Relaxed surfaces of SnCoTaW (I4/mmm)

Miller indices refer to the conventional cell with roughly a = 3.2 Å, c = 27.2 Å. A slab's termination, or an adsorbate's site, needn't be the most stable one. Unless it was free, the lattice is the bulk crystal's, which may come from another functional.

A (001) slab (4 Co, 4 Sn, 4 Ta and 4 W atoms), relaxed in r2SCAN:
16
Lattice="4.4778 0 0 0 4.4776 0 0 0 25.725" pbc="T T F"
Sn 0 0 7.292
Sn 2.239 2.239 7.292
Co 2.239 0 9.015
Co 0 2.239 9.015
Ta 0 0 10.405
Ta 2.239 2.239 10.405
W 2.239 0 12.102
W 0 2.239 12.102
W 0 0 13.623
W 2.239 2.239 13.623
Ta 2.239 0 15.32
Ta 0 2.239 15.32
Co 0 0 16.71
Co 2.239 2.239 16.71
Sn 2.239 0 18.433
Sn 0 2.239 18.433
